Relaxed structures from a DFT study of NH2 adsorbed on Ir(111) precovered with 7.8 F per nm²

They can include metastable forms and reference structures, such as a clean host or a free molecule. Learned potentials proposed many of the starting structures, and made any amorphous part.

A slab (F8H2Ir96N), relaxed in rev-vdW-DF2 with the first 64 atoms held:
107
Lattice="10.9144 0 0 -5.4572 9.4522 0 0 0 27.5" pbc="T T F"
Ir 1.364 0.788 6
Ir 4.093 0.788 6
Ir 6.822 0.788 6
Ir 9.55 0.788 6
Ir 0 3.151 6
Ir 2.729 3.151 6
Ir 5.457 3.151 6
Ir 8.186 3.151 6
Ir -1.364 5.514 6
Ir 1.364 5.514 6
Ir 4.093 5.514 6
Ir 6.822 5.514 6
Ir -2.729 7.877 6
Ir 0 7.877 6
Ir 2.729 7.877 6
Ir 5.457 7.877 6
Ir 0 0 8.228
Ir 2.729 0 8.228
Ir 5.457 0 8.228
Ir 8.186 0 8.228
Ir -1.364 2.363 8.228
Ir 1.364 2.363 8.228
Ir 4.093 2.363 8.228
Ir 6.822 2.363 8.228
Ir -2.729 4.726 8.228
Ir 0 4.726 8.228
Ir 2.729 4.726 8.228
Ir 5.457 4.726 8.228
Ir -4.093 7.089 8.228
Ir -1.364 7.089 8.228
Ir 1.364 7.089 8.228
Ir 4.093 7.089 8.228
Ir 0 1.575 10.456
Ir 2.729 1.575 10.456
Ir 5.457 1.575 10.456
Ir 8.186 1.575 10.456
Ir -1.364 3.938 10.456
Ir 1.364 3.938 10.456
Ir 4.093 3.938 10.456
Ir 6.822 3.938 10.456
Ir -2.729 6.301 10.456
Ir 0 6.301 10.456
Ir 2.729 6.301 10.456
Ir 5.457 6.301 10.456
Ir -4.093 8.665 10.456
Ir -1.364 8.665 10.456
Ir 1.364 8.665 10.456
Ir 4.093 8.665 10.456
Ir 1.364 0.788 12.684
Ir 4.093 0.788 12.684
Ir 6.822 0.788 12.684
Ir 9.55 0.788 12.684
Ir 0 3.151 12.684
Ir 2.729 3.151 12.684
Ir 5.457 3.151 12.684
Ir 8.186 3.151 12.684
Ir -1.364 5.514 12.684
Ir 1.364 5.514 12.684
Ir 4.093 5.514 12.684
Ir 6.822 5.514 12.684
Ir -2.729 7.877 12.684
Ir 0 7.877 12.684
Ir 2.729 7.877 12.684
Ir 5.457 7.877 12.684
Ir 5.437 0.001 14.926
Ir 8.195 0.024 14.888
Ir 1.384 2.351 14.908
Ir 6.804 2.357 14.907
Ir 9.544 2.37 14.901
Ir -2.723 4.729 14.94
Ir 0 4.72 14.877
Ir 2.764 4.718 14.899
Ir -1.385 7.097 14.93
Ir 1.375 7.094 14.866
Ir 4.125 7.085 14.912
Ir -5.436 9.441 14.904
Ir 4.091 2.362 14.957
Ir 5.468 4.726 14.96
Ir -4.087 7.078 14.969
Ir -2.726 9.446 14.968
Ir -0.024 1.576 17.049
Ir 1.377 3.975 17.039
Ir 0.073 6.306 17.044
Ir 5.43 1.531 17.087
Ir 2.683 1.599 17.109
Ir 6.856 3.875 17.117
Ir -1.268 3.957 17.066
Ir 4.083 3.957 17.116
Ir -2.711 6.276 17.111
Ir 2.707 6.326 17.054
Ir 5.44 6.301 17.117
Ir -1.33 8.625 17.105
Ir 1.409 8.639 17.053
Ir -4.131 8.679 17.116
Ir 4.049 8.707 17.058
Ir 8.186 1.573 17.188
N 7.548 2.796 18.74
F 5.368 1.472 19.038
F 2.596 1.636 19.02
F -1.054 3.987 19.036
F 4.053 3.973 19.037
F -2.699 6.227 19.024
F 5.373 6.338 19.033
F -1.308 8.579 19.016
F -4.192 8.71 19.026
H 6.783 2.374 19.301
H 8.301 3.246 19.29

A slab (F8H2Ir96N), relaxed in rev-vdW-DF2 with the first 64 atoms held:
107
Lattice="10.9144 0 0 -5.4572 9.4522 0 0 0 27.5" pbc="T T F"
Ir 1.364 0.788 6
Ir 4.093 0.788 6
Ir 6.822 0.788 6
Ir 9.55 0.788 6
Ir 0 3.151 6
Ir 2.729 3.151 6
Ir 5.457 3.151 6
Ir 8.186 3.151 6
Ir -1.364 5.514 6
Ir 1.364 5.514 6
Ir 4.093 5.514 6
Ir 6.822 5.514 6
Ir -2.729 7.877 6
Ir 0 7.877 6
Ir 2.729 7.877 6
Ir 5.457 7.877 6
Ir 0 0 8.228
Ir 2.729 0 8.228
Ir 5.457 0 8.228
Ir 8.186 0 8.228
Ir -1.364 2.363 8.228
Ir 1.364 2.363 8.228
Ir 4.093 2.363 8.228
Ir 6.822 2.363 8.228
Ir -2.729 4.726 8.228
Ir 0 4.726 8.228
Ir 2.729 4.726 8.228
Ir 5.457 4.726 8.228
Ir -4.093 7.089 8.228
Ir -1.364 7.089 8.228
Ir 1.364 7.089 8.228
Ir 4.093 7.089 8.228
Ir 0 1.575 10.456
Ir 2.729 1.575 10.456
Ir 5.457 1.575 10.456
Ir 8.186 1.575 10.456
Ir -1.364 3.938 10.456
Ir 1.364 3.938 10.456
Ir 4.093 3.938 10.456
Ir 6.822 3.938 10.456
Ir -2.729 6.301 10.456
Ir 0 6.301 10.456
Ir 2.729 6.301 10.456
Ir 5.457 6.301 10.456
Ir -4.093 8.665 10.456
Ir -1.364 8.665 10.456
Ir 1.364 8.665 10.456
Ir 4.093 8.665 10.456
Ir 1.364 0.788 12.684
Ir 4.093 0.788 12.684
Ir 6.822 0.788 12.684
Ir 9.55 0.788 12.684
Ir 0 3.151 12.684
Ir 2.729 3.151 12.684
Ir 5.457 3.151 12.684
Ir 8.186 3.151 12.684
Ir -1.364 5.514 12.684
Ir 1.364 5.514 12.684
Ir 4.093 5.514 12.684
Ir 6.822 5.514 12.684
Ir -2.729 7.877 12.684
Ir 0 7.877 12.684
Ir 2.729 7.877 12.684
Ir 5.457 7.877 12.684
Ir 8.183 0.013 14.917
Ir 1.374 2.357 14.869
Ir 4.112 2.369 14.919
Ir 6.809 2.356 14.907
Ir 9.536 2.369 14.9
Ir -2.724 4.727 14.946
Ir -0.005 4.728 14.877
Ir 2.76 4.722 14.893
Ir -1.38 7.094 14.933
Ir 1.376 7.11 14.896
Ir 4.124 7.085 14.915
Ir -5.439 9.44 14.899
Ir -2.72 9.429 14.932
Ir 5.469 4.73 14.963
Ir 6.826 7.073 14.971
Ir -0.002 9.444 14.954
Ir 0.015 1.58 17.049
Ir 2.673 1.608 17.044
Ir 1.388 3.938 17.04
Ir 0.062 6.282 17.04
Ir 2.716 6.298 17.049
Ir 5.395 1.554 17.082
Ir -1.265 3.949 17.072
Ir 4.073 3.94 17.118
Ir 6.852 3.872 17.128
Ir -2.71 6.272 17.117
Ir 5.443 6.299 17.122
Ir -1.363 8.64 17.101
Ir 1.405 8.644 17.118
Ir -4.114 8.696 17.119
Ir 4.084 8.704 17.052
Ir 8.207 1.591 17.163
N 7.544 2.765 18.738
F 5.289 1.522 19.029
F 4.005 3.935 19.049
F -1.065 3.976 19.041
F -2.696 6.227 19.029
F 5.378 6.335 19.039
F -1.37 8.615 19.009
F -4.153 8.767 19.041
F 1.469 8.62 19.053
H 6.783 2.329 19.294
H 8.29 3.216 19.298

A slab (F8H2Ir96N), relaxed in rev-vdW-DF2 with the first 64 atoms held:
107
Lattice="10.9144 0 0 -5.4572 9.4522 0 0 0 27.5" pbc="T T F"
Ir 1.364 0.788 6
Ir 4.093 0.788 6
Ir 6.822 0.788 6
Ir 9.55 0.788 6
Ir 0 3.151 6
Ir 2.729 3.151 6
Ir 5.457 3.151 6
Ir 8.186 3.151 6
Ir -1.364 5.514 6
Ir 1.364 5.514 6
Ir 4.093 5.514 6
Ir 6.822 5.514 6
Ir -2.729 7.877 6
Ir 0 7.877 6
Ir 2.729 7.877 6
Ir 5.457 7.877 6
Ir 0 0 8.228
Ir 2.729 0 8.228
Ir 5.457 0 8.228
Ir 8.186 0 8.228
Ir -1.364 2.363 8.228
Ir 1.364 2.363 8.228
Ir 4.093 2.363 8.228
Ir 6.822 2.363 8.228
Ir -2.729 4.726 8.228
Ir 0 4.726 8.228
Ir 2.729 4.726 8.228
Ir 5.457 4.726 8.228
Ir -4.093 7.089 8.228
Ir -1.364 7.089 8.228
Ir 1.364 7.089 8.228
Ir 4.093 7.089 8.228
Ir 0 1.575 10.456
Ir 2.729 1.575 10.456
Ir 5.457 1.575 10.456
Ir 8.186 1.575 10.456
Ir -1.364 3.938 10.456
Ir 1.364 3.938 10.456
Ir 4.093 3.938 10.456
Ir 6.822 3.938 10.456
Ir -2.729 6.301 10.456
Ir 0 6.301 10.456
Ir 2.729 6.301 10.456
Ir 5.457 6.301 10.456
Ir -4.093 8.665 10.456
Ir -1.364 8.665 10.456
Ir 1.364 8.665 10.456
Ir 4.093 8.665 10.456
Ir 1.364 0.788 12.684
Ir 4.093 0.788 12.684
Ir 6.822 0.788 12.684
Ir 9.55 0.788 12.684
Ir 0 3.151 12.684
Ir 2.729 3.151 12.684
Ir 5.457 3.151 12.684
Ir 8.186 3.151 12.684
Ir -1.364 5.514 12.684
Ir 1.364 5.514 12.684
Ir 4.093 5.514 12.684
Ir 6.822 5.514 12.684
Ir -2.729 7.877 12.684
Ir 0 7.877 12.684
Ir 2.729 7.877 12.684
Ir 5.457 7.877 12.684
Ir 2.721 0.004 14.93
Ir 5.472 0.003 14.924
Ir 8.187 0.012 14.919
Ir 1.383 2.354 14.902
Ir 6.808 2.362 14.907
Ir 9.544 2.366 14.903
Ir -2.727 4.723 14.943
Ir 0.003 4.718 14.878
Ir 2.761 4.718 14.897
Ir -1.383 7.083 14.897
Ir 1.378 7.109 14.892
Ir 4.125 7.085 14.915
Ir -5.444 9.44 14.899
Ir 4.095 2.359 14.952
Ir 5.47 4.727 14.961
Ir 6.829 7.074 14.965
Ir -0.015 1.574 17.047
Ir 1.375 3.971 17.039
Ir 0.041 6.309 17.039
Ir 2.713 6.304 17.048
Ir -1.344 8.621 17.04
Ir 5.414 1.528 17.086
Ir 2.692 1.581 17.102
Ir 6.853 3.878 17.127
Ir -1.269 3.954 17.075
Ir 4.085 3.953 17.114
Ir -2.696 6.292 17.12
Ir 5.446 6.302 17.12
Ir 1.386 8.64 17.122
Ir -4.098 8.675 17.113
Ir 4.078 8.701 17.057
Ir 8.202 1.592 17.171
N 7.536 2.772 18.742
F 5.324 1.437 19.034
F 2.599 1.621 19.018
F -1.064 3.972 19.044
F 4.049 3.968 19.036
F -2.644 6.284 19.042
F 5.383 6.338 19.037
F -4.15 8.707 19.031
F 1.435 8.597 19.067
H 6.78 2.33 19.299
H 8.283 3.22 19.303
